Relaxed structures from a DFT study of these cases:
- an O vacancy with added 2 H near the interface of orthorhombic Hf0.5Zr0.5O2(100) on amorphous SiO2
- an O vacancy near the interface of orthorhombic Hf0.5Zr0.5O2(100) on amorphous SiO2

They can include metastable forms and reference structures, such as a clean host or a free molecule. Learned potentials proposed many of the starting structures, and made any amorphous part.

A periodic cell (H2Hf25O173Si37Zr25, charge +3, net moment 1 μB), relaxed in r2SCAN:
262
Lattice="11.3069 0 0 0.0483 11.343 0 0 0 25.8547" pbc="T T T"
O 11.168 10.276 0.02
O 6.714 1.061 0.153
O 2.846 6.002 0.15
O 4.921 7.648 0.202
O 7.241 8.827 0.245
O 9.289 1.873 0.284
O 0.309 6.762 0.304
O 4.849 4.091 0.402
O 2.431 10.91 0.358
Zr 2.423 1.832 0.917
Zr 9.1 4.106 0.913
Hf 1.068 4.952 0.887
Hf 3.534 9.272 0.999
Zr 11.278 8.599 1.151
Zr 6.818 10.683 1.246
Hf 5.908 2.762 1.342
Zr 4.63 5.834 1.25
Hf 10.46 0.601 1.412
Hf 8.218 7.39 1.375
O 8.787 10.722 1.739
O 4.247 1.579 1.776
O 10.905 3.683 1.814
O 6.578 6.185 1.844
O 1.843 8.442 1.871
O 7.686 3.316 2.42
O 2.029 3.408 2.432
O 5.322 10.092 2.409
O 0.929 1.085 2.452
O 9.905 7.921 2.538
O 8.888 5.602 2.574
O 4.157 7.927 2.639
O 6.491 1.017 2.741
O 3.233 5.589 2.661
O 11.036 10.225 2.679
O 0.706 6.12 2.933
O 5.291 3.997 3.016
O 7.479 8.657 2.973
O 3.007 10.727 3.05
O 9.785 1.608 3.108
Zr 4.595 0.505 3.594
Zr 0.263 2.845 3.582
Zr 7.05 5.107 3.615
Zr 2.412 7.326 3.575
Zr 9.258 9.694 3.684
Hf 5.635 8.594 3.935
Hf 7.951 1.813 3.992
Hf 3.425 4.071 3.987
Hf 10.303 6.298 3.976
Hf 1.249 10.881 3.962
O 3.494 1.977 4.477
O 10.332 4.236 4.513
O 5.816 6.531 4.467
O 1.242 8.788 4.503
O 8.095 11.099 4.541
O 0.508 1.279 5.034
O 9.573 8.088 5.042
O 7.3 3.554 5.059
O 2.755 5.812 5.116
O 5.063 10.341 5.052
O 1.673 3.553 5.229
O 8.46 5.831 5.214
O 6.175 1.296 5.339
O 3.937 8.089 5.262
O 10.702 10.379 5.278
O 4.683 4.249 5.72
O 0.172 6.516 5.721
O 6.957 8.816 5.688
O 2.459 11.071 5.744
O 9.165 2.016 5.768
Zr 4.586 6.342 6.232
Zr 0.077 8.623 6.236
Zr 2.312 1.795 6.258
Zr 9.117 4.086 6.256
Zr 6.861 10.888 6.26
Hf 8.133 7.428 6.55
Hf 10.365 0.628 6.581
Hf 5.869 2.883 6.63
Hf 1.371 5.133 6.614
Hf 3.658 9.679 6.596
O 6.437 6.24 7.112
O 1.928 8.565 7.145
O 4.14 1.75 7.231
O 10.952 3.988 7.181
O 8.672 10.846 7.207
O 0.814 1.131 7.604
O 9.881 7.97 7.638
O 7.626 3.457 7.721
O 3.156 5.652 7.688
O 5.416 10.245 7.719
O 2.001 3.388 7.935
O 8.807 5.695 7.851
O 4.289 7.99 7.875
O 11.023 10.214 7.856
O 6.538 1.166 7.99
O 0.768 6.28 8.344
O 7.511 8.559 8.35
O 9.766 1.79 8.445
O 5.267 3.975 8.431
O 3.07 10.822 8.406
Zr 2.514 7.415 8.829
Zr 4.752 0.639 8.949
Zr 0.172 2.903 8.914
Zr 6.954 5.257 8.876
Zr 9.204 9.74 8.88
Hf 10.228 6.453 9.147
Hf 1.208 10.855 9.101
Hf 7.919 1.984 9.307
Hf 3.453 4.038 9.282
Hf 5.7 8.731 9.277
O 5.684 6.653 9.697
O 1.231 8.772 9.665
O 10.418 4.443 9.906
O 8.302 0.001 10.025
O 3.552 1.964 10.014
O 0.634 1.222 10.113
O 2.741 5.793 10.241
O 9.681 8.161 10.234
O 7.311 3.749 10.414
O 8.433 6.024 10.4
O 10.726 10.389 10.436
O 5.048 10.46 10.404
O 6.218 1.468 10.633
O 1.621 3.518 10.608
O 3.831 8.202 10.593
O 7.073 9.033 10.907
O 9.175 2.293 11.135
O 4.665 4.321 11.065
O 0.153 6.657 11.083
O 2.157 10.785 11.151
Zr 4.494 6.397 11.434
Zr 0.233 8.741 11.393
Zr 2.196 1.547 11.484
Zr 9.041 4.354 11.502
Hf 9.947 0.526 11.59
Hf 1.254 5.187 11.717
Zr 6.808 11.014 11.7
Hf 8.255 7.625 11.797
Hf 5.942 3.073 12.083
O 6.43 6.436 12.138
Hf 3.569 9.651 12.139
O 0.272 1.496 12.612
O 10.891 4.052 12.56
O 8.545 11.148 12.634
O 2.851 5.956 12.798
O 9.909 8.405 12.797
O 3.498 0.871 12.921
O 8.845 5.907 13.022
O 6.117 1.301 13.139
O 7.477 3.898 13.201
O 4.629 7.759 13.163
O 5.254 10.388 13.162
O 11.054 10.486 13.178
O 1.897 3.314 13.265
Si 0.283 2.884 13.422
O 4.523 3.397 13.534
O 7.319 8.363 13.491
Si 6.141 7.304 13.555
H 0.474 10.959 13.618
Si 4.842 0.526 13.804
O 0.795 5.932 13.896
O 2.55 9.751 13.9
Si 10.305 9.265 14.103
Si 7.843 5.223 14.151
Si 3.182 3.478 14.38
H 11.308 6.012 14.433
Si 2.373 6.155 14.366
O 6.519 6.097 14.607
O 0.319 8.594 14.738
O 11.036 2.698 14.872
O 2.953 4.89 15.142
Si 1.888 8.925 15.105
O 2.601 7.469 15.219
O 9.199 9.577 15.197
O 4.755 0.69 15.414
O 2.845 2.332 15.46
O 8.721 5.006 15.481
O 0.322 0.284 15.923
Si 11.021 1.762 16.201
Si 4.088 1.839 16.394
O 5.015 3.179 16.534
O 9.559 7.328 16.455
O 9.471 1.563 16.577
O 1.831 9.623 16.56
Si 9.239 8.909 16.709
Si 9.393 5.747 16.779
O 10.795 4.979 17.045
Si 0.588 10.509 17.124
O 0.525 2.599 17.311
O 7.466 3.084 17.284
O 10.536 9.635 17.372
O 7.832 9.113 17.493
Si 8.646 2.156 17.844
Si 6.014 3.592 17.756
O 3.649 1.387 17.878
Si 11.065 3.775 18.135
O 8.613 5.563 18.146
O 6.082 5.164 18.167
O 0.931 11.315 18.47
O 8.012 0.928 18.658
O 9.7 3.071 18.683
O 5.546 2.729 19.033
Si 7.082 8.898 18.962
Si 7.315 5.797 19.058
O 5.464 9.034 19.186
O 0.654 4.293 19.335
Si 4.241 1.83 19.354
O 7.328 7.366 19.365
O 1.235 6.876 19.661
O 7.787 9.964 19.946
Si 0.323 10.939 19.939
O 10.077 11.269 19.949
Si 8.445 0.072 19.963
O 0.534 9.358 20.036
O 4.707 0.509 20.127
O 3.275 2.646 20.38
O 7.466 5.013 20.449
Si 1.145 5.415 20.363
O 3.059 8.694 20.366
Si 1.522 8.211 20.544
Si 4.66 8.757 20.597
O 2.621 5.093 20.9
O 0.975 0.419 21.116
O 5.072 4.34 21.189
O 8.045 0.912 21.256
O 5.165 7.403 21.334
Si 3.556 3.899 21.411
Si 4.682 0.128 21.709
Si 6.564 4.581 21.72
O 0.163 5.496 21.65
O 5.022 9.895 21.695
O 1.054 7.921 22.073
O 7.188 3.226 22.307
O 3.258 0.422 22.356
Si 7.248 1.628 22.429
Si 1.684 0.639 22.537
O 5.772 0.986 22.533
O 6.473 5.742 22.848
Si 0.426 6.606 22.806
Si 5.445 6.995 22.88
O 3.362 3.67 23.011
O 1.381 2.117 23.131
O 4.065 6.666 23.646
O 10.374 6.767 23.66
O 6.158 8.201 23.725
O 1.221 10.909 23.654
O 8.098 1.355 23.788
O 1.579 6.188 23.851
Si 2.497 2.838 24.097
Si 2.795 6.925 24.639
O 3.301 1.726 24.944
O 2.621 8.457 25.148
Si 10.164 6.437 25.242
Si 5.87 8.668 25.223
Si 1.126 11.098 25.237
Si 7.917 1.887 25.27
O 1.858 3.572 25.458
O 10.661 4.779 25.489
O 7.422 3.392 25.63
O 5.195 10.093 25.617
O 0.584 1.223 25.774
O 8.621 5.892 25.806
O 9.663 7.985 25.837

A periodic cell (H2Hf25O173Si37Zr25, charge +4), relaxed in r2SCAN:
262
Lattice="11.3069 0 0 0.0483 11.343 0 0 0 25.8547" pbc="T T T"
O 9.666 7.999 -0.002
O 11.178 10.292 0.028
O 6.723 1.073 0.157
O 2.851 6.017 0.162
O 4.922 7.663 0.212
O 9.294 1.883 0.302
O 0.309 6.769 0.324
O 7.243 8.835 0.267
O 4.846 4.093 0.428
O 2.44 10.924 0.374
Zr 2.44 1.843 0.919
Zr 9.109 4.116 0.922
Hf 1.073 4.957 0.882
Hf 3.535 9.28 1.006
Zr 11.286 8.613 1.154
Zr 4.635 5.847 1.251
Zr 6.825 10.699 1.251
Hf 10.473 0.608 1.418
Hf 5.921 2.769 1.355
Hf 8.226 7.399 1.389
O 4.258 1.582 1.794
O 10.915 3.696 1.83
O 8.796 10.723 1.753
O 6.581 6.189 1.862
O 1.847 8.453 1.898
O 7.7 3.327 2.439
O 2.043 3.418 2.447
O 5.348 10.105 2.44
O 0.94 1.093 2.471
O 8.897 5.61 2.592
O 9.919 7.93 2.552
O 6.509 1.031 2.745
O 3.258 5.6 2.683
O 4.167 7.942 2.658
O 11.05 10.231 2.689
O 5.306 3.987 3.047
O 0.72 6.125 2.96
O 7.491 8.643 3.006
O 9.798 1.612 3.125
O 3.021 10.733 3.074
Zr 4.612 0.516 3.601
Zr 0.278 2.852 3.583
Zr 7.054 5.112 3.623
Zr 2.42 7.33 3.583
Zr 9.266 9.701 3.686
Hf 7.964 1.82 3.995
Hf 3.435 4.075 3.996
Hf 10.312 6.303 3.983
Hf 5.643 8.598 3.951
Hf 1.263 10.885 3.971
O 3.495 1.976 4.499
O 10.344 4.238 4.536
O 5.821 6.534 4.496
O 1.258 8.793 4.538
O 8.088 11.101 4.546
O 0.523 1.284 5.059
O 7.315 3.557 5.081
O 2.759 5.814 5.136
O 9.58 8.092 5.06
O 5.067 10.347 5.081
O 1.677 3.558 5.245
O 8.465 5.832 5.231
O 6.166 1.309 5.333
O 3.94 8.093 5.295
O 10.703 10.386 5.279
O 4.686 4.251 5.744
O 0.173 6.516 5.748
O 6.958 8.818 5.722
O 9.175 2.012 5.788
O 2.462 11.07 5.776
Zr 4.587 6.34 6.246
Zr 0.075 8.628 6.238
Zr 2.322 1.799 6.264
Zr 9.131 4.083 6.26
Zr 6.857 10.903 6.25
Hf 10.396 0.633 6.58
Hf 5.893 2.892 6.632
Hf 1.373 5.13 6.624
Hf 8.136 7.42 6.551
Hf 3.667 9.68 6.62
O 6.439 6.241 7.146
O 10.957 3.973 7.219
O 1.915 8.591 7.209
O 8.686 10.845 7.187
O 4.153 1.752 7.256
O 0.836 1.127 7.643
O 7.643 3.453 7.747
O 3.148 5.657 7.709
O 9.875 7.969 7.666
O 5.435 10.248 7.756
O 11.054 10.203 7.843
O 2.012 3.383 7.949
O 8.813 5.685 7.865
O 4.28 7.996 7.917
O 6.557 1.173 7.967
O 5.276 3.974 8.45
O 0.754 6.287 8.37
O 7.514 8.544 8.385
O 3.095 10.826 8.44
O 9.789 1.748 8.474
Zr 2.488 7.421 8.848
Zr 9.198 9.768 8.826
Zr 4.773 0.666 8.933
Zr 0.192 2.878 8.931
Zr 6.957 5.244 8.891
Hf 1.232 10.832 9.117
Hf 10.21 6.43 9.159
Hf 7.94 1.952 9.312
Hf 3.455 4.049 9.287
Hf 5.726 8.71 9.278
O 5.676 6.657 9.73
O 1.258 8.774 9.807
O 10.449 4.436 9.942
O 3.578 1.968 10.042
O 8.24 11.275 9.974
O 0.662 1.188 10.174
O 2.725 5.792 10.253
O 9.625 8.176 10.272
O 7.333 3.717 10.428
O 8.431 5.996 10.418
O 10.673 10.416 10.354
O 5.034 10.473 10.466
O 6.22 1.462 10.616
O 1.633 3.499 10.611
O 3.794 8.214 10.652
O 6.994 8.994 10.988
O 4.657 4.33 11.081
O 0.131 6.665 11.122
O 9.206 2.225 11.163
O 2.244 10.796 11.174
Zr 11.277 8.742 11.363
Zr 2.243 1.544 11.51
Zr 9.047 4.306 11.527
Zr 4.471 6.387 11.454
Hf 10.105 0.507 11.674
Hf 1.211 5.159 11.708
Zr 6.916 11.027 11.688
Hf 8.179 7.561 11.854
Hf 3.815 9.768 12.008
Hf 5.959 3.057 12.057
O 6.383 6.375 12.186
O 10.907 4.009 12.567
O 8.63 11.108 12.624
O 0.349 1.469 12.691
O 2.749 6.058 12.771
O 3.564 0.741 12.926
O 9.829 8.239 12.864
O 8.8 5.826 13.023
O 11.121 10.274 12.966
O 6.187 1.284 13.119
O 7.469 3.828 13.226
O 4.613 7.761 13.193
O 5.356 10.364 13.221
O 1.932 3.323 13.271
Si 0.322 2.877 13.461
O 4.53 3.312 13.504
H 1.649 10.306 13.526
Si 6.098 7.238 13.619
O 7.296 8.269 13.573
Si 4.933 0.524 13.826
O 2.356 9.666 13.778
O 0.771 5.853 14
Si 10.296 9.285 14.024
Si 7.815 5.159 14.178
Si 3.221 3.467 14.383
Si 2.356 6.139 14.368
H 0.045 5.761 14.629
O 6.464 5.999 14.635
O 0.245 8.538 14.759
O 11.058 2.753 14.906
O 3.058 4.912 15.095
O 9.221 9.652 15.147
O 2.602 7.48 15.194
Si 1.769 8.85 15.157
O 4.806 0.714 15.425
O 2.866 2.332 15.464
O 8.72 5.01 15.495
O 0.345 0.337 15.949
Si 11.034 1.805 16.231
Si 4.115 1.858 16.409
O 9.507 7.375 16.424
O 5.019 3.213 16.525
O 1.813 9.649 16.533
O 9.481 1.604 16.592
Si 9.219 8.968 16.657
Si 9.381 5.798 16.775
O 10.802 5.047 17.029
Si 0.57 10.55 17.131
O 0.534 2.657 17.332
O 7.466 3.126 17.27
O 10.526 9.666 17.347
O 7.815 9.187 17.449
Si 8.649 2.212 17.849
Si 6.018 3.638 17.751
O 3.674 1.401 17.885
Si 11.065 3.843 18.134
O 8.62 5.6 18.148
O 6.085 5.211 18.151
O 0.956 11.314 18.484
O 8.009 0.996 18.673
O 9.698 3.142 18.676
Si 7.081 8.956 18.929
O 5.547 2.779 19.026
Si 7.314 5.849 19.048
O 5.464 9.087 19.183
O 0.657 4.362 19.328
O 7.329 7.422 19.32
Si 4.258 1.865 19.363
O 1.269 6.926 19.68
O 7.801 10.009 19.916
O 10.087 11.323 19.925
Si 8.453 0.117 19.959
Si 0.326 10.965 19.954
O 4.741 0.555 20.14
O 0.52 9.385 20.074
O 3.28 2.674 20.381
O 7.457 5.078 20.444
Si 1.158 5.463 20.373
O 3.067 8.764 20.389
Si 1.537 8.257 20.574
Si 4.674 8.809 20.602
O 2.625 5.118 20.918
O 0.98 0.448 21.127
O 5.077 4.362 21.192
O 8.057 0.929 21.27
O 5.168 7.446 21.335
Si 3.562 3.924 21.417
Si 4.706 0.169 21.721
Si 6.569 4.619 21.716
O 0.165 5.54 21.653
O 5.055 9.938 21.703
O 1.081 7.95 22.105
O 7.214 3.266 22.29
O 3.273 0.451 22.358
Si 7.264 1.669 22.43
Si 1.698 0.659 22.543
O 5.785 1.036 22.551
Si 0.433 6.634 22.819
O 6.467 5.773 22.852
Si 5.444 7.029 22.879
O 3.376 3.688 23.019
O 1.392 2.133 23.146
O 4.062 6.703 23.649
O 10.38 6.79 23.674
O 6.16 8.226 23.737
O 1.242 10.925 23.663
O 8.114 1.399 23.791
O 1.575 6.199 23.872
Si 2.512 2.854 24.101
Si 2.795 6.942 24.646
O 3.317 1.743 24.955
O 2.611 8.47 25.173
Si 5.875 8.682 25.235
Si 1.138 11.112 25.243
Si 7.926 1.904 25.278
Si 10.167 6.45 25.251
O 1.87 3.584 25.466
O 10.665 4.788 25.496
O 5.2 10.106 25.642
O 7.427 3.406 25.653
O 0.596 1.236 25.79
O 8.628 5.903 25.823

A periodic cell (H2Hf25O173Si37Zr25, charge +2), relaxed in r2SCAN:
262
Lattice="11.3069 0 0 0.0483 11.343 0 0 0 25.8547" pbc="T T T"
O 11.173 10.271 0.034
O 2.86 6.004 0.137
O 6.723 1.06 0.16
O 4.932 7.653 0.215
O 9.298 1.867 0.278
O 0.333 6.766 0.3
O 7.255 8.831 0.258
O 4.865 4.098 0.403
O 2.436 10.914 0.366
Zr 2.425 1.83 0.939
Zr 9.111 4.103 0.926
Hf 1.086 4.962 0.92
Hf 3.546 9.287 1.032
Zr 11.29 8.594 1.167
Zr 4.636 5.837 1.262
Zr 6.829 10.686 1.263
Hf 10.464 0.601 1.425
Hf 5.911 2.764 1.351
Hf 8.227 7.386 1.386
O 8.795 10.725 1.745
O 4.254 1.58 1.782
O 10.917 3.676 1.82
O 6.587 6.184 1.849
O 1.857 8.435 1.875
O 7.691 3.31 2.425
O 2.033 3.399 2.447
O 5.327 10.079 2.411
O 0.936 1.078 2.457
O 9.914 7.915 2.547
O 3.218 5.576 2.649
O 8.896 5.597 2.58
O 6.492 1.013 2.749
O 4.164 7.913 2.651
O 11.042 10.222 2.682
O 0.707 6.115 2.929
O 5.296 4.004 3.015
O 7.489 8.654 2.975
O 3.015 10.717 3.032
O 9.789 1.609 3.111
Zr 4.601 0.498 3.608
Zr 0.268 2.842 3.599
Zr 7.059 5.104 3.63
Zr 2.424 7.318 3.595
Zr 9.268 9.689 3.699
Hf 5.649 8.583 3.948
Hf 7.955 1.809 4.006
Hf 3.435 4.068 4
Hf 10.31 6.292 3.992
Hf 1.259 10.876 3.968
O 3.503 1.974 4.472
O 10.341 4.234 4.518
O 5.824 6.522 4.47
O 1.252 8.785 4.5
O 8.102 11.095 4.536
O 0.517 1.273 5.031
O 5.072 10.33 5.045
O 7.306 3.55 5.064
O 2.764 5.802 5.114
O 9.582 8.083 5.05
O 1.683 3.546 5.237
O 8.473 5.825 5.222
O 6.188 1.288 5.347
O 3.946 8.076 5.266
O 10.713 10.377 5.271
O 4.694 4.241 5.723
O 0.19 6.513 5.718
O 6.97 8.805 5.683
O 2.477 11.068 5.728
O 9.175 2.015 5.766
Zr 0.082 8.623 6.246
Zr 2.32 1.789 6.271
Zr 9.122 4.082 6.278
Zr 4.593 6.333 6.258
Zr 6.873 10.878 6.276
Hf 10.37 0.625 6.588
Hf 5.881 2.874 6.648
Hf 1.374 5.126 6.63
Hf 8.144 7.423 6.572
Hf 3.666 9.67 6.603
O 6.451 6.229 7.116
O 1.933 8.558 7.141
O 4.148 1.749 7.225
O 10.959 3.974 7.179
O 8.686 10.841 7.195
O 0.82 1.127 7.596
O 9.903 7.961 7.645
O 7.643 3.438 7.731
O 3.155 5.642 7.684
O 5.422 10.232 7.695
O 11.043 10.211 7.833
O 2.003 3.378 7.941
O 8.819 5.694 7.863
O 4.288 7.974 7.875
O 6.544 1.158 8.001
O 0.767 6.271 8.349
O 7.526 8.561 8.336
O 9.774 1.767 8.449
O 5.274 3.967 8.428
O 3.077 10.822 8.385
Zr 2.495 7.421 8.848
Zr 0.172 2.895 8.934
Zr 6.98 5.228 8.891
Zr 9.238 9.743 8.897
Zr 4.759 0.63 8.957
Hf 1.215 10.849 9.103
Hf 10.232 6.47 9.189
Hf 3.458 4.021 9.286
Hf 5.728 8.708 9.264
Hf 7.939 1.933 9.352
O 5.711 6.622 9.69
O 1.242 8.792 9.674
O 10.412 4.429 9.902
O 3.569 1.964 10.022
O 8.32 11.294 10.024
O 0.668 1.224 10.104
O 2.756 5.782 10.232
O 9.625 8.174 10.237
O 5.065 10.435 10.342
O 7.321 3.712 10.426
O 8.444 5.994 10.419
O 10.743 10.408 10.395
O 3.875 8.166 10.542
O 1.626 3.531 10.615
O 6.215 1.44 10.657
O 7.029 8.981 10.936
O 4.677 4.297 11.06
O 0.146 6.67 11.072
O 2.23 10.814 11.138
O 9.201 2.246 11.168
Zr 4.511 6.361 11.421
Zr 2.188 1.561 11.496
Zr 9.054 4.31 11.515
Zr 0.288 8.792 11.492
Hf 9.989 0.443 11.679
Hf 1.267 5.226 11.715
Zr 6.761 10.964 11.719
Hf 8.278 7.599 11.816
Hf 3.5 9.514 12.041
Hf 5.937 3.054 12.107
O 6.427 6.409 12.148
O 0.294 1.538 12.601
O 10.905 4.088 12.557
O 8.484 11.125 12.642
O 2.906 5.89 12.803
O 9.943 8.237 12.862
O 8.818 5.859 13.029
O 11.031 10.402 13.019
O 3.385 0.965 13.059
O 5.12 10.394 13.142
O 6.048 1.282 13.156
O 7.465 3.854 13.235
O 4.616 7.744 13.157
O 1.898 3.383 13.293
Si 0.297 2.918 13.414
O 7.301 8.354 13.5
O 4.537 3.456 13.562
Si 6.131 7.288 13.552
Si 4.766 0.522 13.817
O 0.81 6.001 13.897
Si 10.306 9.334 14.015
Si 7.822 5.196 14.163
H 0.055 6.494 14.239
O 2.578 9.972 14.212
H 2.271 10.893 14.237
Si 2.396 6.223 14.334
Si 3.187 3.553 14.393
O 6.502 6.083 14.613
O 0.279 8.641 14.782
O 11.04 2.715 14.86
O 9.191 9.62 15.135
O 2.956 4.972 15.16
O 2.615 7.566 15.172
Si 1.789 8.947 15.257
O 4.704 0.682 15.441
O 2.856 2.418 15.495
O 8.69 4.998 15.506
O 0.369 0.305 15.956
Si 11.068 1.794 16.188
Si 4.085 1.866 16.407
O 9.509 7.359 16.436
O 9.522 1.59 16.582
O 5.066 3.163 16.555
Si 9.164 8.946 16.634
O 1.701 9.573 16.738
Si 9.389 5.773 16.765
O 10.806 5.033 17.045
Si 0.467 10.55 17.188
O 0.57 2.662 17.279
O 7.506 3.059 17.347
O 7.74 9.131 17.41
O 10.395 9.708 17.389
Si 6.048 3.566 17.787
O 3.632 1.425 17.898
Si 8.722 2.16 17.868
Si 11.108 3.824 18.114
O 8.633 5.57 18.15
O 6.099 5.141 18.181
O 0.687 0.082 18.509
O 8.153 0.897 18.673
O 9.767 3.094 18.695
Si 7.044 8.905 18.898
Si 7.329 5.803 19.048
O 5.562 2.71 19.064
O 5.434 9.046 19.176
O 0.707 4.336 19.314
O 7.303 7.378 19.303
Si 4.233 1.843 19.375
O 1.296 6.904 19.67
O 7.766 9.945 19.895
Si 8.436 0.037 20.008
O 0.616 9.392 19.974
Si 0.292 10.956 20.006
O 4.67 0.511 20.146
O 10.044 11.171 20.224
O 3.287 2.667 20.413
Si 1.18 5.442 20.364
O 7.482 5.058 20.461
O 3.091 8.718 20.453
Si 1.55 8.24 20.558
Si 4.697 8.782 20.623
O 2.642 5.113 20.933
O 1.009 0.443 21.133
O 7.916 0.894 21.242
O 5.09 4.36 21.206
O 5.218 7.427 21.346
Si 3.576 3.919 21.442
O 0.176 5.528 21.636
Si 4.682 0.144 21.732
Si 6.584 4.609 21.729
O 5.098 9.925 21.705
O 1.002 7.971 22.064
O 7.215 3.252 22.304
O 3.257 0.371 22.398
Si 7.212 1.654 22.442
Si 1.693 0.644 22.568
O 5.716 1.064 22.565
Si 0.425 6.633 22.802
O 6.494 5.757 22.869
Si 5.47 7.015 22.896
O 3.386 3.686 23.04
O 1.41 2.129 23.148
O 4.081 6.69 23.644
O 10.376 6.759 23.666
O 6.179 8.216 23.745
O 1.199 10.917 23.669
O 8.081 1.362 23.783
O 1.598 6.232 23.825
Si 2.52 2.848 24.126
Si 2.81 6.947 24.642
O 3.319 1.73 24.964
O 2.641 8.474 25.156
Si 5.879 8.676 25.243
Si 7.921 1.888 25.275
Si 10.18 6.433 25.253
Si 1.126 11.098 25.254
O 1.872 3.577 25.482
O 10.679 4.782 25.507
O 7.432 3.393 25.634
O 5.206 10.102 25.63
O 0.588 1.225 25.784
O 8.634 5.887 25.812
O 9.676 7.979 25.847
